Relaxed structures from a DFT study of In on Si's site at the double Shockley stacking fault (6,2) on (0001) in SiC (P63mc); 4H polytype

They can include metastable forms, forms that only their symmetry keeps from distorting, and reference structures, such as a clean host or a free molecule. Many lattices were held, and may come from another functional. Learned potentials proposed many of the starting structures, and made any amorphous part.

A periodic cell with the fault and a point defect at one site (144 C, 1 In and 143 Si atoms, charge -1), relaxed in r2SCAN:
288
Lattice="9.2277 -5.3276 0 0 10.6552 0 -1.538 0.8879 30.1994" pbc="T T T"
Si 4.615 -2.664 0.009
Si 7.691 -2.665 0.011
Si 3.076 0 0.009
Si 6.153 -0.001 0.009
Si 1.538 2.664 0.009
Si 4.614 2.664 0.009
Si 7.689 2.663 0.011
Si 0 5.327 0.011
Si 3.076 5.328 0.011
Si 6.152 5.327 0.011
Si 1.538 7.991 0.009
Si 0 10.654 0.009
C 4.615 -2.665 1.898
C 7.691 -2.665 1.899
C 0.001 -0.001 1.898
C 3.077 -0.001 1.898
C 6.153 -0.001 1.898
C 1.539 2.663 1.898
C 4.615 2.663 1.898
C 7.69 2.663 1.899
C 0.001 5.327 1.899
C 3.077 5.327 1.899
C 6.153 5.327 1.899
C 1.539 7.99 1.898
Si 7.691 -4.441 2.527
Si 3.077 -1.777 2.527
Si 6.153 -1.777 2.527
Si 1.539 0.887 2.527
Si 4.615 0.887 2.527
Si 7.691 0.887 2.528
Si 0.001 3.551 2.527
Si 3.077 3.551 2.527
Si 6.153 3.551 2.528
Si 1.539 6.215 2.528
Si 4.615 6.215 2.528
Si 0.001 8.878 2.527
C 7.691 -4.441 4.419
C 3.077 -1.777 4.419
C 6.153 -1.777 4.419
C 1.539 0.887 4.419
C 4.616 0.887 4.419
C 7.691 0.887 4.42
C 0.002 3.551 4.419
C 3.078 3.551 4.419
C 6.153 3.551 4.42
C 1.54 6.215 4.42
C 4.615 6.215 4.42
C 0.002 8.878 4.419
Si 4.615 -2.665 5.043
Si 7.691 -2.665 5.043
Si 0.001 -0.001 5.043
Si 3.077 -0.001 5.042
Si 6.153 -0.001 5.043
Si 1.539 2.663 5.043
Si 4.615 2.663 5.043
Si 7.691 2.663 5.043
Si 0.001 5.327 5.043
Si 3.077 5.327 5.043
Si 6.153 5.327 5.043
Si 1.539 7.99 5.043
C 4.615 -2.664 6.927
C 7.691 -2.664 6.927
C 0.001 -0.001 6.926
C 3.077 -0.001 6.926
C 6.153 -0.001 6.927
C 1.539 2.663 6.926
C 4.615 2.663 6.927
C 7.691 2.663 6.927
C 0.001 5.327 6.927
C 3.077 5.327 6.927
C 6.153 5.327 6.927
C 1.539 7.991 6.927
Si 6.153 -3.552 7.56
Si 1.539 -0.888 7.559
Si 4.615 -0.888 7.56
Si 7.691 -0.888 7.56
Si 0.001 1.775 7.559
Si 3.077 1.775 7.559
Si 6.153 1.775 7.56
Si 1.539 4.439 7.56
Si 4.615 4.439 7.56
Si 7.691 4.439 7.56
Si 0.001 7.103 7.56
Si 3.077 7.103 7.56
C 6.153 -3.552 9.448
C 1.539 -0.887 9.447
C 4.615 -0.888 9.449
C 7.691 -0.888 9.448
C 0.002 1.775 9.447
C 3.076 1.775 9.447
C 6.153 1.776 9.448
C 1.539 4.44 9.449
C 4.615 4.44 9.448
C 7.691 4.439 9.449
C 0.001 7.103 9.448
C 3.077 7.103 9.448
Si 4.615 -2.664 10.077
Si 7.692 -2.665 10.074
Si 0.001 0 10.077
Si 3.077 0 10.077
Si 6.153 0 10.077
Si 1.539 2.663 10.077
Si 4.614 2.663 10.075
Si 7.691 2.663 10.077
Si 0.001 5.328 10.077
Si 3.077 5.327 10.077
Si 6.152 5.327 10.077
Si 1.539 7.992 10.075
C 4.615 -2.664 11.958
C 7.693 -2.665 11.953
C 0.001 0 11.957
C 3.076 0 11.957
C 6.153 0 11.958
C 1.539 2.663 11.957
C 4.612 2.662 11.953
C 7.69 2.663 11.958
C 0.001 5.328 11.958
C 3.077 5.328 11.958
C 6.152 5.327 11.958
C 1.539 7.994 11.953
Si 7.691 -4.44 12.589
Si 3.076 -1.776 12.589
Si 6.157 -1.778 12.586
Si 1.539 0.888 12.592
Si 4.614 0.888 12.589
Si 7.69 0.888 12.592
Si 6.148 3.549 12.586
Si 0.001 3.551 12.589
Si 3.077 3.551 12.589
Si 1.539 6.22 12.586
Si 4.615 6.215 12.592
Si 0.001 8.88 12.589
C 7.692 -4.442 14.468
C 3.078 -1.775 14.468
C 6.162 -1.781 14.462
C 1.539 0.888 14.472
C 4.614 0.886 14.468
C 7.691 0.888 14.474
C 6.144 3.546 14.462
C 0.003 3.552 14.468
C 3.075 3.552 14.468
C 1.539 6.226 14.462
C 4.615 6.215 14.474
C 0 8.881 14.468
Si 6.156 -3.554 15.105
Si 1.539 -0.887 15.108
Si 4.626 -0.895 15.09
Si 7.695 -0.89 15.104
Si 0.002 1.775 15.108
Si 3.076 1.775 15.108
Si 6.149 1.773 15.104
Si 4.611 4.438 15.105
Si 7.679 4.433 15.09
Si 1.539 4.452 15.09
Si 0 7.108 15.105
Si 3.077 7.108 15.105
C 1.538 -0.885 16.988
C 4.638 -0.902 16.954
C 7.699 -0.89 16.986
C 0.003 1.774 16.988
C 3.074 1.774 16.988
C 6.146 1.77 16.986
C 4.606 4.437 16.986
C 7.666 4.426 16.953
C 1.538 4.467 16.953
C -0.002 7.112 16.986
C 3.079 7.111 16.987
C 6.159 7.098 16.987
Si 4.625 -2.666 17.618
Si 7.697 -2.668 17.622
Si 3.108 -0.019 17.603
Si 6.159 -0.008 17.617
Si 1.538 2.701 17.603
Si 4.607 2.66 17.622
Si 7.68 2.662 17.617
Si 0.004 5.338 17.617
Si 3.073 5.337 17.617
Si 6.145 5.32 17.617
Si 1.538 7.999 17.622
Si -0.032 10.637 17.603
C 3.267 -0.11 19.425
C 1.538 2.885 19.425
C -0.192 10.545 19.425
C 7.698 -2.669 19.508
C 6.187 -0.011 19.506
C 7.662 2.639 19.505
C 4.605 2.659 19.507
C 6.115 5.317 19.505
C -0.009 5.364 19.505
C 3.084 5.364 19.505
C 1.538 8.002 19.507
C 4.641 7.966 19.506
Si 3.109 -1.793 20.119
Si 6.163 -1.782 20.13
In 1.537 0.888 20.136
Si 4.645 0.867 20.119
Si 7.689 0.888 20.13
Si 6.14 3.546 20.13
Si 0.002 3.59 20.119
Si 3.074 3.59 20.119
Si 1.537 6.229 20.13
Si 4.613 6.216 20.13
Si 7.657 6.195 20.119
Si -0.034 8.862 20.119
C 7.69 -4.44 22.023
C 3.075 -1.774 22.023
C 6.152 -1.776 22.025
C 4.612 0.888 22.023
C 7.689 0.889 22.025
C 0 3.551 22.023
C 3.074 3.551 22.023
C 6.15 3.552 22.025
C 1.537 6.217 22.025
C 4.613 6.216 22.025
C -0.001 8.881 22.023
C 1.537 0.889 22.267
Si 6.153 -3.553 22.65
Si 4.611 -0.886 22.652
Si 7.692 -0.888 22.65
Si -0.005 1.779 22.693
Si 3.079 1.779 22.693
Si 6.149 1.774 22.65
Si 1.537 4.438 22.652
Si 4.61 4.439 22.65
Si 7.691 4.441 22.651
Si -0.002 7.107 22.65
Si 3.076 7.107 22.65
Si 1.537 9.763 22.693
C 4.611 -0.886 24.556
C 7.687 -0.886 24.552
C -0.022 1.788 24.588
C 3.096 1.788 24.588
C 6.154 1.777 24.552
C 1.537 4.437 24.556
C 4.615 4.442 24.552
C 7.691 4.441 24.555
C -0.001 7.101 24.552
C 3.076 7.101 24.552
C 6.148 7.104 24.552
C 1.537 9.743 24.588
Si 6.15 -1.775 25.17
Si 1.538 0.888 25.166
Si 4.619 0.89 25.183
Si 7.689 0.888 25.17
Si -0.005 3.556 25.183
Si 3.08 3.556 25.183
Si 6.153 3.553 25.17
Si 1.537 6.214 25.17
Si 4.613 6.216 25.17
Si 7.683 6.217 25.183
Si -0.002 8.873 25.183
Si 3.077 8.873 25.183
C 3.08 -1.779 27.073
C 6.153 -1.777 27.065
C 1.538 0.888 27.067
C 4.618 0.885 27.074
C 7.69 0.888 27.065
C 0 3.557 27.074
C 3.076 3.557 27.074
C 6.15 3.551 27.065
C 1.538 6.217 27.065
C 4.614 6.215 27.065
C 7.685 6.213 27.073
C -0.005 8.876 27.073
Si 4.616 -2.665 27.695
Si 7.69 -2.664 27.693
Si 0 0 27.693
Si 3.076 0 27.693
Si 6.154 -0.002 27.695
Si 1.538 2.664 27.693
Si 4.613 2.663 27.693
Si 7.687 2.662 27.695
Si 0 5.33 27.695
Si 3.075 5.33 27.695
Si 6.149 5.326 27.695
Si 1.538 7.991 27.693
C 4.616 -2.665 29.591
C 7.69 -2.664 29.59
C 0 0 29.59
C 3.076 -0.001 29.59
C 6.154 -0.002 29.591
C 1.538 2.664 29.59
C 4.614 2.663 29.59
C 7.688 2.663 29.591
C 0 5.329 29.591
C 3.076 5.329 29.591
C 6.15 5.326 29.591
C 1.538 7.991 29.59

A periodic cell with the fault and a point defect at one site (144 C, 1 In and 143 Si atoms, charge -1), relaxed in r2SCAN:
288
Lattice="9.2277 -5.3276 0 0 10.6552 0 -1.538 0.8879 30.1994" pbc="T T T"
Si 4.625 -2.666 0.004
Si 7.698 -2.668 0.009
Si 6.16 -0.007 0.004
Si 4.608 2.66 0.009
Si 7.68 2.662 0.004
Si 0.004 5.338 0.004
Si 3.074 5.338 0.004
Si 6.145 5.32 0.004
Si 1.539 8 0.009
C 3.268 -0.11 1.811
C 1.539 2.883 1.812
C 9.039 5.218 1.812
C 7.702 -2.67 1.894
C 6.19 -0.012 1.89
C 7.662 2.638 1.89
C 4.604 2.658 1.894
C 6.116 5.316 1.89
C -0.007 5.365 1.89
C 3.085 5.365 1.89
C 1.539 8.003 1.894
C 4.644 7.966 1.89
Si 3.114 -1.791 2.51
Si 6.166 -1.783 2.52
In 1.54 0.887 2.532
Si 4.646 0.864 2.51
Si 7.691 0.888 2.521
Si 6.14 3.545 2.519
Si 0.007 3.591 2.51
Si 3.071 3.591 2.51
Si 1.539 6.23 2.519
Si 4.615 6.216 2.521
Si 7.66 6.191 2.51
Si -0.036 8.865 2.51
C 3.081 -1.772 4.419
C 6.156 -1.778 4.42
C 4.614 0.883 4.419
C 7.691 0.888 4.422
C 0.007 3.553 4.419
C 3.072 3.553 4.419
C 6.15 3.55 4.419
C 1.539 6.219 4.419
C 4.615 6.216 4.422
C 7.693 6.21 4.419
C -0.003 8.883 4.419
C 1.54 0.888 4.661
Si 4.616 -2.662 5.041
Si 7.697 -2.667 5.034
Si 6.152 -0.001 5.04
Si 4.609 2.661 5.034
Si 7.69 2.666 5.04
Si 0.003 5.327 5.041
Si 3.075 5.328 5.041
Si 6.154 5.326 5.04
Si 1.539 7.998 5.034
Si 3.081 -0.002 5.086
Si 1.539 2.668 5.087
Si -0.002 10.653 5.087
C 4.618 -2.664 6.937
C 7.693 -2.665 6.933
C 6.155 -0.003 6.937
C 4.611 2.663 6.933
C 7.686 2.664 6.937
C 0.002 5.331 6.937
C 3.075 5.332 6.937
C 6.15 5.325 6.937
C 1.538 7.995 6.933
C 3.096 -0.011 6.975
C 1.538 2.687 6.975
C -0.019 10.644 6.975
Si 6.154 -3.554 7.56
Si 1.539 -0.888 7.573
Si 4.624 -0.893 7.579
Si 7.693 -0.888 7.56
Si 0.001 1.776 7.573
Si 3.077 1.776 7.573
Si 6.15 1.773 7.56
Si 4.611 4.439 7.56
Si 7.68 4.434 7.579
Si 1.538 4.451 7.579
Si -0.001 7.107 7.56
Si 3.077 7.107 7.56
C 1.538 -0.889 9.469
C 4.621 -0.892 9.473
C 7.692 -0.888 9.46
C -0.001 1.777 9.469
C 3.077 1.777 9.469
C 6.15 1.774 9.46
C 1.538 4.448 9.473
C 4.611 4.44 9.46
C 7.682 4.436 9.473
C -0.001 7.106 9.46
C 3.077 7.106 9.46
C 6.153 7.102 9.46
Si 4.616 -2.666 10.084
Si 7.689 -2.664 10.082
Si 3.078 -0.001 10.083
Si 6.155 -0.001 10.084
Si 1.538 2.667 10.083
Si 4.614 2.664 10.082
Si 7.687 2.662 10.084
Si -0.001 5.331 10.084
Si 3.076 5.331 10.084
Si 6.148 5.327 10.084
Si 1.538 7.991 10.082
Si -0.002 10.654 10.083
C 7.689 -2.663 11.973
C -0.001 0 11.974
C 3.076 0 11.974
C 6.153 0.001 11.974
C 1.538 2.665 11.974
C 4.615 2.665 11.973
C 7.689 2.662 11.974
C -0.002 5.329 11.974
C 3.077 5.329 11.974
C 6.15 5.329 11.974
C 1.538 7.991 11.973
C 4.614 7.99 11.974
Si 7.689 -4.439 12.595
Si 3.076 -1.776 12.595
Si 6.151 -1.776 12.596
Si 1.538 0.888 12.595
Si 4.614 0.888 12.595
Si 7.689 0.888 12.598
Si -0.001 3.552 12.595
Si 3.076 3.552 12.595
Si 6.152 3.552 12.596
Si 1.538 6.216 12.596
Si 4.613 6.216 12.598
Si 0 8.879 12.595
C 7.689 -4.439 14.485
C 3.075 -1.776 14.485
C 6.151 -1.776 14.485
C 1.538 0.888 14.485
C 4.614 0.888 14.485
C 7.689 0.888 14.487
C -0.001 3.552 14.485
C 3.076 3.552 14.484
C 6.151 3.552 14.485
C 1.537 6.216 14.485
C 4.613 6.216 14.487
C 0 8.879 14.484
Si 6.151 -3.551 15.109
Si 1.537 -0.888 15.108
Si 4.613 -0.888 15.108
Si 7.689 -0.888 15.109
Si 0 1.776 15.108
Si 3.075 1.776 15.108
Si 6.151 1.776 15.109
Si 1.537 4.44 15.108
Si 4.613 4.44 15.109
Si 7.689 4.44 15.108
Si 0 7.104 15.109
Si 3.075 7.104 15.109
C 6.152 -3.551 16.996
C 1.538 -0.888 16.995
C 4.613 -0.888 16.995
C 7.689 -0.888 16.996
C 0 1.776 16.996
C 3.076 1.776 16.995
C 6.151 1.776 16.996
C 1.538 4.44 16.995
C 4.614 4.44 16.996
C 7.69 4.44 16.995
C 0 7.104 16.996
C 3.075 7.104 16.996
Si 4.613 -2.663 17.621
Si 7.69 -2.664 17.622
Si 0 0 17.621
Si 3.075 0 17.621
Si 6.151 0 17.621
Si 1.538 2.664 17.621
Si 4.613 2.664 17.622
Si 7.689 2.664 17.621
Si 0 5.328 17.621
Si 3.075 5.328 17.621
Si 6.152 5.328 17.621
Si 1.537 7.992 17.622
C 4.613 -2.663 19.506
C 7.689 -2.663 19.506
C -0.001 0.001 19.506
C 3.075 0.001 19.505
C 6.151 0.001 19.506
C 1.537 2.665 19.506
C 4.613 2.665 19.506
C 7.689 2.665 19.506
C -0.001 5.328 19.506
C 3.075 5.328 19.506
C 6.151 5.329 19.505
C 1.537 7.992 19.506
Si 7.689 -4.439 20.134
Si 3.075 -1.775 20.133
Si 6.151 -1.775 20.134
Si 1.537 0.889 20.134
Si 4.613 0.889 20.133
Si 7.689 0.889 20.133
Si -0.001 3.553 20.134
Si 3.075 3.553 20.134
Si 6.151 3.553 20.133
Si 1.537 6.216 20.133
Si 4.613 6.216 20.133
Si -0.001 8.88 20.134
C 7.689 -4.438 22.016
C 3.075 -1.774 22.014
C 6.151 -1.775 22.015
C 1.537 0.889 22.016
C 4.613 0.889 22.015
C 7.689 0.889 22.014
C -0.001 3.553 22.016
C 3.075 3.553 22.015
C 6.151 3.554 22.014
C 1.537 6.217 22.014
C 4.613 6.217 22.014
C -0.001 8.881 22.016
Si 4.613 -0.887 22.65
Si 6.151 1.777 22.647
Si 4.613 4.441 22.65
Si -0.001 7.105 22.65
Si 3.075 7.105 22.647
Si 6.151 -3.551 22.651
Si 1.537 -0.886 22.651
Si 7.689 -0.887 22.651
Si -0.001 1.777 22.652
Si 3.075 1.777 22.651
Si 1.537 4.441 22.651
Si 7.689 4.441 22.651
C 6.151 -3.551 24.537
C 1.538 -0.887 24.537
C 4.614 -0.887 24.536
C 7.69 -0.886 24.537
C 0 1.777 24.538
C 3.076 1.777 24.537
C 6.152 1.777 24.53
C 1.538 4.441 24.537
C 4.613 4.441 24.536
C 7.689 4.441 24.537
C 0 7.105 24.536
C 3.076 7.105 24.53
Si 7.69 -4.439 25.17
Si 3.077 -1.777 25.164
Si 6.152 -1.775 25.168
Si 1.538 0.889 25.169
Si 4.616 0.89 25.164
Si 7.688 0.891 25.164
Si 0 3.553 25.17
Si 3.075 3.553 25.168
Si 6.151 3.551 25.164
Si 1.54 6.219 25.164
Si 4.611 6.217 25.164
Si 0 8.881 25.168
C 6.153 -1.776 27.047
C 1.541 0.887 27.048
C 4.62 0.889 27.04
C 7.687 0.893 27.04
C 6.15 3.548 27.04
C 0 3.555 27.048
C 3.075 3.552 27.048
C 1.541 6.221 27.04
C 4.609 6.216 27.04
C 7.688 6.215 27.048
C 0.001 8.881 27.047
C 3.079 8.875 27.04
Si 4.616 -2.666 27.685
Si 7.691 -2.664 27.691
Si 0.001 0.001 27.69
Si 3.087 -0.006 27.673
Si 6.156 0 27.685
Si 1.538 2.664 27.69
Si 4.613 2.662 27.685
Si 7.689 2.667 27.685
Si 0 5.341 27.673
Si 3.073 5.328 27.685
Si 6.142 5.322 27.673
Si 1.54 7.995 27.685
C 3.102 -0.014 29.541
C 6.128 5.314 29.542
C 0.001 5.356 29.542
C 7.693 -2.665 29.576
C 0.001 0.003 29.575
C 6.161 -0.001 29.573
C 1.537 2.663 29.575
C 4.609 2.657 29.573
C 7.687 2.672 29.573
C 3.068 5.327 29.573
C 1.542 8 29.573
C 4.62 7.985 29.573
Si 1.571 0.87 30.189
Si 0.001 3.588 30.19
Si 7.659 6.198 30.19

A periodic cell with the fault and a point defect at one site (144 C, 1 In and 143 Si atoms, charge -1), relaxed in r2SCAN:
288
Lattice="9.2277 -5.3276 0 0 10.6552 0 -1.538 0.8879 30.1994" pbc="T T T"
Si 4.625 -2.669 -0.001
In 0.001 0 0.021
Si 6.153 0 0.006
Si 4.607 2.659 -0.001
Si 0.002 5.338 0
Si 3.077 5.328 0.006
C 4.617 -2.665 1.895
C 7.692 -2.665 1.896
C 3.077 0 1.896
C 6.154 0 1.899
C 1.539 2.663 1.896
C 4.615 2.663 1.896
C 7.692 2.665 1.896
C 0.002 5.329 1.896
C 3.078 5.328 1.899
C 6.155 5.328 1.896
C 1.54 7.992 1.896
C 0.002 0 2.147
Si 3.076 -1.775 2.523
Si 6.156 -1.777 2.523
Si 4.614 0.886 2.523
Si 7.691 0.89 2.523
Si 0.002 3.549 2.523
Si 3.075 3.551 2.523
Si 6.156 3.553 2.523
Si 1.54 6.218 2.523
Si 4.618 6.214 2.523
Si 7.686 -4.437 2.568
Si 1.545 0.891 2.567
Si 0.002 8.873 2.568
C 3.075 -1.775 4.427
C 6.151 -1.774 4.425
C 4.618 0.889 4.425
C 7.691 0.885 4.425
C 0.002 3.549 4.427
C 3.08 3.553 4.425
C 6.156 3.553 4.427
C 1.54 6.213 4.425
C 4.613 6.216 4.425
C 7.67 -4.427 4.462
C 1.561 0.9 4.462
C 0.002 8.855 4.462
Si 4.614 -2.663 5.043
Si 0.001 0 5.039
Si 6.153 0 5.042
Si 4.617 2.665 5.043
Si 0.002 5.326 5.043
Si 3.077 5.328 5.042
Si 7.687 -2.659 5.056
Si 3.084 0.002 5.056
Si 1.544 2.668 5.056
Si 7.69 2.657 5.056
Si 6.147 5.329 5.056
Si 1.541 7.985 5.056
C 4.616 -2.664 6.937
C 7.69 -2.658 6.946
C 0.001 0 6.939
C 3.081 -0.003 6.946
C 6.152 0 6.937
C 1.538 2.669 6.946
C 4.613 2.663 6.937
C 7.686 2.661 6.946
C 0.001 5.329 6.937
C 3.076 5.328 6.937
C 6.148 5.325 6.946
C 1.543 7.989 6.946
Si 6.153 -3.552 7.565
Si 1.539 -0.888 7.565
Si 4.617 -0.89 7.567
Si 7.691 -0.885 7.567
Si 0 1.776 7.565
Si 3.076 1.776 7.565
Si 6.149 1.775 7.567
Si 1.538 4.443 7.567
Si 4.612 4.438 7.567
Si 7.69 4.44 7.565
Si 0.001 7.104 7.565
Si 3.079 7.103 7.567
C 6.152 -3.552 9.461
C 1.538 -0.888 9.461
C 4.615 -0.889 9.462
C 7.69 -0.886 9.462
C 0 1.776 9.461
C 3.076 1.776 9.461
C 6.15 1.775 9.462
C 1.538 4.442 9.462
C 4.612 4.439 9.462
C 7.69 4.44 9.461
C 0 7.104 9.461
C 3.078 7.103 9.463
Si 4.615 -2.664 10.082
Si 7.69 -2.663 10.081
Si 0 0 10.081
Si 3.076 0 10.081
Si 6.152 0 10.083
Si 1.538 2.665 10.081
Si 4.613 2.663 10.083
Si 7.689 2.664 10.08
Si 0 5.329 10.083
Si 3.076 5.328 10.083
Si 6.151 5.327 10.08
Si 1.539 7.992 10.081
C 4.614 -2.664 11.971
C 7.689 -2.663 11.97
C 0 0 11.97
C 3.076 0 11.97
C 6.151 0 11.971
C 1.538 2.665 11.97
C 4.613 2.664 11.971
C 7.689 2.664 11.969
C 0 5.328 11.971
C 3.076 5.328 11.971
C 6.151 5.328 11.969
C 1.538 7.992 11.97
Si 7.689 -4.439 12.594
Si 3.076 -1.775 12.594
Si 6.152 -1.776 12.595
Si 1.538 0.888 12.594
Si 4.613 0.888 12.595
Si 7.689 0.889 12.595
Si 0 3.552 12.594
Si 3.075 3.552 12.595
Si 6.151 3.552 12.594
Si 1.538 6.216 12.595
Si 4.614 6.216 12.595
Si 0 8.88 12.594
C 7.689 -4.439 14.481
C 3.075 -1.775 14.481
C 6.151 -1.775 14.482
C 1.537 0.889 14.481
C 4.613 0.888 14.482
C 7.689 0.889 14.481
C 0 3.552 14.481
C 3.075 3.552 14.481
C 6.151 3.552 14.481
C 1.537 6.216 14.482
C 4.614 6.216 14.482
C -0.001 8.88 14.481
Si 6.151 -3.551 15.108
Si 1.537 -0.887 15.107
Si 4.613 -0.887 15.107
Si 7.689 -0.887 15.107
Si -0.001 1.776 15.107
Si 3.075 1.777 15.107
Si 6.151 1.776 15.107
Si 1.537 4.44 15.107
Si 4.613 4.44 15.107
Si 7.689 4.44 15.107
Si -0.001 7.104 15.107
Si 3.075 7.104 15.107
C 6.152 -3.551 16.993
C 1.537 -0.887 16.992
C 4.613 -0.888 16.992
C 7.69 -0.888 16.992
C 0 1.776 16.992
C 3.075 1.776 16.992
C 6.152 1.776 16.992
C 1.538 4.44 16.992
C 4.614 4.44 16.992
C 7.689 4.44 16.992
C 0 7.104 16.992
C 3.076 7.104 16.992
Si 4.613 -2.663 17.62
Si 7.689 -2.663 17.62
Si -0.001 0.001 17.62
Si 3.075 0.001 17.619
Si 6.151 0 17.619
Si 1.537 2.664 17.62
Si 4.614 2.664 17.619
Si 7.689 2.664 17.62
Si 0 5.328 17.619
Si 3.076 5.328 17.619
Si 6.151 5.328 17.62
Si 1.537 7.992 17.619
C 4.613 -2.663 19.502
C 7.689 -2.663 19.503
C -0.001 0.001 19.503
C 3.075 0.001 19.501
C 6.151 0.001 19.501
C 1.537 2.665 19.502
C 4.614 2.665 19.501
C 7.689 2.665 19.502
C -0.001 5.328 19.502
C 3.076 5.329 19.501
C 6.151 5.329 19.503
C 1.537 7.993 19.502
Si 7.689 -4.438 20.133
Si 3.075 -1.774 20.13
Si 6.151 -1.775 20.132
Si 1.537 0.889 20.132
Si 4.613 0.889 20.13
Si 7.689 0.889 20.13
Si -0.001 3.553 20.132
Si 3.075 3.553 20.13
Si 6.151 3.553 20.132
Si 1.537 6.217 20.13
Si 4.613 6.217 20.132
Si -0.001 8.881 20.132
C 7.689 -4.438 22.013
C 3.074 -1.774 22.009
C 6.15 -1.775 22.013
C 1.537 0.89 22.013
C 4.613 0.889 22.009
C 7.689 0.888 22.009
C -0.001 3.553 22.013
C 3.076 3.554 22.009
C 6.151 3.553 22.013
C 1.537 6.217 22.009
C 4.613 6.217 22.013
C -0.001 8.88 22.013
Si 1.537 -0.887 22.648
Si 4.611 -0.886 22.646
Si 7.689 -0.886 22.649
Si 3.077 1.779 22.646
Si 6.151 1.775 22.646
Si 1.539 4.442 22.646
Si 4.613 4.441 22.648
Si -0.001 7.103 22.646
Si 3.073 7.106 22.646
Si 6.152 -3.551 22.651
Si -0.002 1.777 22.651
Si 7.689 4.442 22.651
C 6.152 -3.551 24.536
C 1.538 -0.887 24.533
C 4.609 -0.885 24.529
C 7.69 -0.888 24.533
C 0 1.777 24.537
C 3.08 1.78 24.529
C 6.153 1.772 24.529
C 1.543 4.442 24.529
C 4.614 4.441 24.533
C 7.69 4.441 24.537
C -0.001 7.1 24.529
C 3.072 7.108 24.529
Si 7.69 -4.439 25.183
Si 3.074 -1.774 25.167
Si 6.146 -1.772 25.161
Si 1.544 0.892 25.161
Si 4.614 0.889 25.164
Si 7.69 0.886 25.167
Si 6.152 3.546 25.16
Si 0.006 3.555 25.161
Si 3.078 3.554 25.167
Si 1.538 6.216 25.164
Si 4.609 6.22 25.16
Si 0 8.874 25.16
C 3.076 -1.774 27.049
C 6.141 -1.767 27.03
C 1.553 0.894 27.03
C 4.615 0.888 27.043
C 7.691 0.887 27.049
C 6.151 3.538 27.03
C 0.013 3.561 27.03
C 3.079 3.553 27.049
C 1.539 6.216 27.043
C 4.602 6.222 27.03
C 0.003 8.865 27.03
C 7.691 -4.439 27.07
Si 4.617 -2.664 27.681
Si 7.691 -2.627 27.672
Si 0.033 -0.018 27.672
Si 3.082 0.001 27.688
Si 6.15 0.005 27.688
Si 1.537 2.663 27.681
Si 4.613 2.66 27.688
Si 7.691 2.666 27.681
Si 0.005 5.332 27.688
Si 3.072 5.329 27.688
Si 6.122 5.31 27.672
Si 1.541 7.987 27.688
C 7.691 -2.44 29.497
C 0.195 -0.112 29.497
C 5.959 5.216 29.497
C 4.623 -2.668 29.575
C 3.114 -0.007 29.58
C 6.142 0.035 29.58
C 4.591 2.636 29.58
C 1.532 2.66 29.575
C 7.692 2.673 29.575
C 3.041 5.32 29.58
C 0.013 5.363 29.58
C 1.564 7.964 29.58
Si 6.154 -1.739 30.191
Si 1.571 0.87 30.191
Si 6.122 3.534 30.191
Si 0.001 3.588 30.191
Si 4.584 6.197 30.191
Si 0.033 8.862 30.191
